Relaxed structures from a DFT study of the etch step *TiCl2 + *Cl → TiCl3(g) (the Ti is an adatom, and takes Cl from the terrace) on Ti(0001) with 0.8 Cl per nm² on its terrace

They can include metastable forms and reference structures, such as a clean host or a free molecule. Learned potentials proposed many of the starting structures, and made any amorphous part.

A slab (Cl3Ti65, net moment 5.5 μB), relaxed in r2SCAN+rVV10 with the first 32 atoms held:
68
Lattice="11.7103 0 0 -5.8552 10.1414 0 0 0 22.5" pbc="T T F"
Ti 0 1.69 6
Ti 2.928 1.69 6
Ti 5.855 1.69 6
Ti 8.783 1.69 6
Ti -1.464 4.226 6
Ti 1.464 4.226 6
Ti 4.391 4.226 6
Ti 7.319 4.226 6
Ti -2.928 6.761 6
Ti 0 6.761 6
Ti 2.928 6.761 6
Ti 5.855 6.761 6
Ti -4.391 9.296 6
Ti -1.464 9.296 6
Ti 1.464 9.296 6
Ti 4.391 9.296 6
Ti 1.464 0.845 8.313
Ti 4.391 0.845 8.313
Ti 7.319 0.845 8.313
Ti 10.246 0.845 8.313
Ti 0 3.381 8.313
Ti 2.928 3.381 8.313
Ti 5.855 3.381 8.313
Ti 8.783 3.381 8.313
Ti -1.464 5.916 8.313
Ti 1.464 5.916 8.313
Ti 4.391 5.916 8.313
Ti 7.319 5.916 8.313
Ti -2.928 8.451 8.313
Ti 0 8.451 8.313
Ti 2.928 8.451 8.313
Ti 5.855 8.451 8.313
Ti 2.898 1.535 10.602
Ti 1.311 4.288 10.602
Ti 4.569 4.307 10.67
Ti -2.897 6.792 10.746
Ti 4.395 9.272 10.715
Ti 0.074 1.738 10.811
Ti 8.765 1.69 10.783
Ti 5.768 1.772 10.812
Ti -1.478 4.179 10.775
Ti 7.338 4.159 10.822
Ti 2.956 6.624 10.78
Ti 0.06 6.804 10.785
Ti 5.807 6.798 10.768
Ti -4.445 9.319 10.804
Ti -1.411 9.317 10.784
Ti 1.448 9.306 10.755
Ti 2.937 3.395 12.443
Ti 10.271 0.795 12.88
Ti -1.419 5.904 12.926
Ti 7.336 5.957 12.865
Ti 2.915 8.397 12.892
Ti 7.251 0.828 12.988
Ti 4.298 0.966 12.973
Ti 8.863 3.379 13.033
Ti 1.532 5.798 12.998
Ti -2.922 8.503 12.954
Ti 0.009 8.459 12.997
Ti 5.831 8.462 12.973
Ti 1.536 0.939 13.129
Ti 0.113 3.412 13.106
Ti 4.401 5.84 13.148
Ti 5.798 3.424 13.23
Ti 2.848 3.396 14.769
Cl 7.48 2.442 14.858
Cl 0.827 2.18 15.282
Cl 4.832 4.62 15.364

A slab (Cl3Ti65, net moment 6.4 μB), relaxed in r2SCAN+rVV10 with the first 32 atoms held:
68
Lattice="11.7103 0 0 -5.8552 10.1414 0 0 0 22.5" pbc="T T F"
Ti 0 1.69 6
Ti 2.928 1.69 6
Ti 5.855 1.69 6
Ti 8.783 1.69 6
Ti -1.464 4.226 6
Ti 1.464 4.226 6
Ti 4.391 4.226 6
Ti 7.319 4.226 6
Ti -2.928 6.761 6
Ti 0 6.761 6
Ti 2.928 6.761 6
Ti 5.855 6.761 6
Ti -4.391 9.296 6
Ti -1.464 9.296 6
Ti 1.464 9.296 6
Ti 4.391 9.296 6
Ti 1.464 0.845 8.313
Ti 4.391 0.845 8.313
Ti 7.319 0.845 8.313
Ti 10.246 0.845 8.313
Ti 0 3.381 8.313
Ti 2.928 3.381 8.313
Ti 5.855 3.381 8.313
Ti 8.783 3.381 8.313
Ti -1.464 5.916 8.313
Ti 1.464 5.916 8.313
Ti 4.391 5.916 8.313
Ti 7.319 5.916 8.313
Ti -2.928 8.451 8.313
Ti 0 8.451 8.313
Ti 2.928 8.451 8.313
Ti 5.855 8.451 8.313
Ti 4.389 4.078 10.621
Ti 6.004 6.834 10.618
Ti 8.75 1.693 10.744
Ti -1.492 4.21 10.73
Ti 2.789 6.845 10.652
Ti 4.362 9.194 10.735
Ti -1.5 9.28 10.747
Ti 0.012 1.676 10.785
Ti 2.847 1.725 10.793
Ti 5.885 1.688 10.777
Ti 1.552 4.314 10.834
Ti 7.252 4.264 10.765
Ti 0.016 6.679 10.772
Ti -2.908 6.75 10.826
Ti 1.504 9.322 10.794
Ti -4.408 9.359 10.817
Ti 4.421 5.907 12.488
Ti 4.382 0.846 12.896
Ti 10.21 0.787 12.888
Ti -0.007 3.432 12.947
Ti 8.752 3.383 12.927
Ti -0.03 8.431 12.879
Ti 7.321 0.848 12.99
Ti 5.822 3.448 13.014
Ti 3.048 3.451 13.039
Ti -1.413 5.873 12.962
Ti 7.265 5.868 13.035
Ti -2.96 8.449 13.026
Ti 5.777 8.425 12.978
Ti 1.461 0.857 13.076
Ti 2.974 8.405 13.125
Ti 1.598 6.02 13.164
Cl 1.459 2.669 14.818
Ti 4.588 6.336 14.796
Cl 6.877 7.364 15.035
Cl 2.37 7.111 15.341

A slab (Cl3Ti65, net moment 5.5 μB), relaxed in r2SCAN+rVV10 with the first 32 atoms held:
68
Lattice="11.7103 0 0 -5.8552 10.1414 0 0 0 22.5" pbc="T T F"
Ti 0 1.69 6
Ti 2.928 1.69 6
Ti 5.855 1.69 6
Ti 8.783 1.69 6
Ti -1.464 4.226 6
Ti 1.464 4.226 6
Ti 4.391 4.226 6
Ti 7.319 4.226 6
Ti -2.928 6.761 6
Ti 0 6.761 6
Ti 2.928 6.761 6
Ti 5.855 6.761 6
Ti -4.391 9.296 6
Ti -1.464 9.296 6
Ti 1.464 9.296 6
Ti 4.391 9.296 6
Ti 1.464 0.845 8.313
Ti 4.391 0.845 8.313
Ti 7.319 0.845 8.313
Ti 10.246 0.845 8.313
Ti 0 3.381 8.313
Ti 2.928 3.381 8.313
Ti 5.855 3.381 8.313
Ti 8.783 3.381 8.313
Ti -1.464 5.916 8.313
Ti 1.464 5.916 8.313
Ti 4.391 5.916 8.313
Ti 7.319 5.916 8.313
Ti -2.928 8.451 8.313
Ti 0 8.451 8.313
Ti 2.928 8.451 8.313
Ti 5.855 8.451 8.313
Ti 4.407 4.064 10.611
Ti 6.014 6.814 10.606
Ti 2.773 6.853 10.648
Ti 8.78 1.678 10.729
Ti -1.453 4.217 10.72
Ti -1.482 9.3 10.742
Ti 0.021 1.682 10.8
Ti 2.852 1.717 10.808
Ti 5.907 1.711 10.773
Ti 1.555 4.314 10.813
Ti 7.253 4.263 10.836
Ti -2.922 6.711 10.791
Ti -0.007 6.704 10.78
Ti 4.371 9.165 10.765
Ti 1.51 9.328 10.802
Ti -4.43 9.355 10.789
Ti 4.385 5.928 12.443
Ti 10.218 0.759 12.897
Ti 4.404 0.871 12.905
Ti 8.817 3.362 12.907
Ti -2.97 8.438 12.939
Ti -0.028 8.458 12.897
Ti 7.325 0.884 12.975
Ti 0.009 3.432 12.956
Ti 3.021 3.494 13.041
Ti -1.471 5.878 12.958
Ti 5.798 8.34 12.979
Ti 1.455 0.821 13.082
Ti 5.767 3.473 13.111
Ti 7.212 5.945 13.126
Ti 1.549 6.007 13.139
Ti 2.94 8.39 13.154
Cl 1.466 2.629 14.818
Ti 4.447 5.912 14.765
Cl 6.488 4.718 15.279
Cl 2.396 7.063 15.333

A slab (Ti64, net moment 4.7 μB), relaxed in r2SCAN+rVV10 with the first 32 atoms held:
64
Lattice="11.7103 0 0 -5.8552 10.1414 0 0 0 22.5" pbc="T T F"
Ti 0 1.69 6
Ti 2.928 1.69 6
Ti 5.855 1.69 6
Ti 8.783 1.69 6
Ti -1.464 4.226 6
Ti 1.464 4.226 6
Ti 4.391 4.226 6
Ti 7.319 4.226 6
Ti -2.928 6.761 6
Ti 0 6.761 6
Ti 2.928 6.761 6
Ti 5.855 6.761 6
Ti -4.391 9.296 6
Ti -1.464 9.296 6
Ti 1.464 9.296 6
Ti 4.391 9.296 6
Ti 1.464 0.845 8.313
Ti 4.391 0.845 8.313
Ti 7.319 0.845 8.313
Ti 10.246 0.845 8.313
Ti 0 3.381 8.313
Ti 2.928 3.381 8.313
Ti 5.855 3.381 8.313
Ti 8.783 3.381 8.313
Ti -1.464 5.916 8.313
Ti 1.464 5.916 8.313
Ti 4.391 5.916 8.313
Ti 7.319 5.916 8.313
Ti -2.928 8.451 8.313
Ti 0 8.451 8.313
Ti 2.928 8.451 8.313
Ti 5.855 8.451 8.313
Ti 4.391 4.161 10.732
Ti 2.873 6.793 10.733
Ti 5.91 6.793 10.733
Ti 0.01 1.685 10.762
Ti 2.907 1.696 10.775
Ti 5.875 1.697 10.775
Ti 8.774 1.687 10.762
Ti -1.464 4.234 10.761
Ti 1.502 4.25 10.763
Ti 7.28 4.249 10.763
Ti -2.924 6.741 10.775
Ti -0.003 6.741 10.775
Ti -4.406 9.311 10.775
Ti -1.464 9.294 10.783
Ti 1.479 9.311 10.775
Ti 4.391 9.253 10.762
Ti 4.392 5.913 12.786
Ti 10.246 0.825 12.936
Ti 0.018 3.392 12.936
Ti 8.764 3.392 12.937
Ti 1.477 0.837 12.981
Ti 7.305 0.837 12.98
Ti 4.392 0.873 12.955
Ti 2.913 3.391 12.985
Ti 5.87 3.392 12.986
Ti -1.464 5.932 12.978
Ti 1.466 5.898 12.987
Ti 7.317 5.899 12.987
Ti -2.953 8.436 12.957
Ti 0.026 8.437 12.957
Ti 2.946 8.457 12.985
Ti 5.838 8.458 12.985

A slab (Cl3Ti65, net moment 3.7 μB), relaxed in r2SCAN+rVV10 with the first 32 atoms held:
68
Lattice="11.7103 0 0 -5.8552 10.1414 0 0 0 22.5" pbc="T T F"
Ti 0 1.69 6
Ti 2.928 1.69 6
Ti 5.855 1.69 6
Ti 8.783 1.69 6
Ti -1.464 4.226 6
Ti 1.464 4.226 6
Ti 4.391 4.226 6
Ti 7.319 4.226 6
Ti -2.928 6.761 6
Ti 0 6.761 6
Ti 2.928 6.761 6
Ti 5.855 6.761 6
Ti -4.391 9.296 6
Ti -1.464 9.296 6
Ti 1.464 9.296 6
Ti 4.391 9.296 6
Ti 1.464 0.845 8.313
Ti 4.391 0.845 8.313
Ti 7.319 0.845 8.313
Ti 10.246 0.845 8.313
Ti 0 3.381 8.313
Ti 2.928 3.381 8.313
Ti 5.855 3.381 8.313
Ti 8.783 3.381 8.313
Ti -1.464 5.916 8.313
Ti 1.464 5.916 8.313
Ti 4.391 5.916 8.313
Ti 7.319 5.916 8.313
Ti -2.928 8.451 8.313
Ti 0 8.451 8.313
Ti 2.928 8.451 8.313
Ti 5.855 8.451 8.313
Ti 4.391 4.053 10.615
Ti 2.778 6.847 10.616
Ti 6.005 6.847 10.616
Ti 0.005 1.687 10.728
Ti 8.778 1.687 10.728
Ti -1.463 4.232 10.728
Ti 2.874 1.714 10.787
Ti 5.909 1.714 10.788
Ti 1.561 4.282 10.819
Ti 7.22 4.283 10.819
Ti -2.921 6.704 10.788
Ti -0.007 6.703 10.787
Ti 4.391 9.183 10.819
Ti -4.438 9.331 10.787
Ti -1.464 9.297 10.761
Ti 1.511 9.331 10.787
Ti 4.391 5.915 12.404
Ti 10.247 0.847 12.899
Ti 4.391 0.87 12.935
Ti -0.002 3.378 12.899
Ti 8.783 3.38 12.898
Ti -2.949 8.44 12.935
Ti 0.021 8.439 12.935
Ti 1.434 0.862 12.966
Ti 7.349 0.861 12.967
Ti -1.463 5.882 12.968
Ti 3.006 3.461 13.115
Ti 5.776 3.461 13.115
Ti 1.571 5.944 13.115
Ti 7.211 5.944 13.115
Ti 2.957 8.343 13.115
Ti 5.826 8.343 13.115
Ti 4.39 5.914 14.73
Cl 2.329 4.725 15.262
Cl 6.452 4.727 15.262
Cl 4.392 8.294 15.262

A slab (Cl3Ti65, net moment 3.5 μB), relaxed in r2SCAN+rVV10 with the first 32 atoms held:
68
Lattice="11.7103 0 0 -5.8552 10.1414 0 0 0 22.5" pbc="T T F"
Ti 0 1.69 6
Ti 2.928 1.69 6
Ti 5.855 1.69 6
Ti 8.783 1.69 6
Ti -1.464 4.226 6
Ti 1.464 4.226 6
Ti 4.391 4.226 6
Ti 7.319 4.226 6
Ti -2.928 6.761 6
Ti 0 6.761 6
Ti 2.928 6.761 6
Ti 5.855 6.761 6
Ti -4.391 9.296 6
Ti -1.464 9.296 6
Ti 1.464 9.296 6
Ti 4.391 9.296 6
Ti 1.464 0.845 8.313
Ti 4.391 0.845 8.313
Ti 7.319 0.845 8.313
Ti 10.246 0.845 8.313
Ti 0 3.381 8.313
Ti 2.928 3.381 8.313
Ti 5.855 3.381 8.313
Ti 8.783 3.381 8.313
Ti -1.464 5.916 8.313
Ti 1.464 5.916 8.313
Ti 4.391 5.916 8.313
Ti 7.319 5.916 8.313
Ti -2.928 8.451 8.313
Ti 0 8.451 8.313
Ti 2.928 8.451 8.313
Ti 5.855 8.451 8.313
Ti 2.928 1.498 10.628
Ti 1.296 4.322 10.629
Ti 4.558 4.321 10.629
Ti -2.929 6.76 10.732
Ti 8.781 1.69 10.756
Ti 0.11 1.754 10.792
Ti 5.747 1.751 10.792
Ti -1.473 4.153 10.784
Ti 7.33 4.157 10.786
Ti 2.927 6.636 10.791
Ti 0.054 6.803 10.785
Ti 5.804 6.802 10.787
Ti -4.459 9.325 10.784
Ti -1.399 9.324 10.784
Ti 1.462 9.294 10.754
Ti 4.393 9.293 10.753
Ti 2.928 3.382 12.415
Ti 7.267 0.872 12.926
Ti 10.3 0.873 12.923
Ti -1.449 5.905 12.885
Ti 7.305 5.905 12.892
Ti 2.926 8.396 12.923
Ti -2.929 8.471 12.884
Ti 8.785 3.361 12.995
Ti 0.015 8.461 12.994
Ti 5.84 8.462 12.995
Ti 1.517 0.909 13.116
Ti 4.341 0.909 13.115
Ti 0.082 3.396 13.116
Ti 5.776 3.392 13.113
Ti 1.494 5.843 13.116
Ti 4.36 5.845 13.114
Ti 2.931 3.383 14.76
Cl 2.929 1.024 15.289
Cl 0.887 4.562 15.29
Cl 4.975 4.565 15.285

A slab (Cl3Ti65, net moment 5.7 μB), relaxed in r2SCAN+rVV10 with the first 32 atoms held:
68
Lattice="11.7103 0 0 -5.8552 10.1414 0 0 0 22.5" pbc="T T F"
Ti 0 1.69 6
Ti 2.928 1.69 6
Ti 5.855 1.69 6
Ti 8.783 1.69 6
Ti -1.464 4.226 6
Ti 1.464 4.226 6
Ti 4.391 4.226 6
Ti 7.319 4.226 6
Ti -2.928 6.761 6
Ti 0 6.761 6
Ti 2.928 6.761 6
Ti 5.855 6.761 6
Ti -4.391 9.296 6
Ti -1.464 9.296 6
Ti 1.464 9.296 6
Ti 4.391 9.296 6
Ti 1.464 0.845 8.313
Ti 4.391 0.845 8.313
Ti 7.319 0.845 8.313
Ti 10.246 0.845 8.313
Ti 0 3.381 8.313
Ti 2.928 3.381 8.313
Ti 5.855 3.381 8.313
Ti 8.783 3.381 8.313
Ti -1.464 5.916 8.313
Ti 1.464 5.916 8.313
Ti 4.391 5.916 8.313
Ti 7.319 5.916 8.313
Ti -2.928 8.451 8.313
Ti 0 8.451 8.313
Ti 2.928 8.451 8.313
Ti 5.855 8.451 8.313
Ti 2.928 1.541 10.607
Ti 4.526 4.287 10.629
Ti 8.777 1.683 10.714
Ti 1.33 4.294 10.665
Ti 1.467 9.296 10.742
Ti 5.786 1.743 10.824
Ti 0.092 1.765 10.83
Ti -1.439 4.18 10.817
Ti 7.31 4.188 10.77
Ti -2.923 6.74 10.752
Ti 2.92 6.663 10.767
Ti 0.022 6.799 10.831
Ti 5.835 6.807 10.794
Ti -4.452 9.33 10.782
Ti -1.421 9.325 10.756
Ti 4.395 9.28 10.753
Ti 2.938 3.386 12.498
Ti 7.333 0.849 12.927
Ti 10.246 0.857 12.9
Ti 8.759 3.352 12.911
Ti 7.296 5.909 12.943
Ti 2.917 8.394 12.917
Ti -2.927 8.476 12.903
Ti 4.356 5.845 13.009
Ti -1.503 5.932 13.005
Ti 0.004 8.537 12.956
Ti 5.845 8.489 12.994
Ti 1.571 0.949 13.09
Ti 4.292 0.942 13.058
Ti 5.766 3.422 13.109
Ti 1.535 5.874 13.076
Ti 0.087 3.386 13.221
Ti 3.007 2.996 14.827
Cl -0.068 5.31 14.903
Cl 5.216 2.099 15.22
Cl 0.825 2.041 15.304
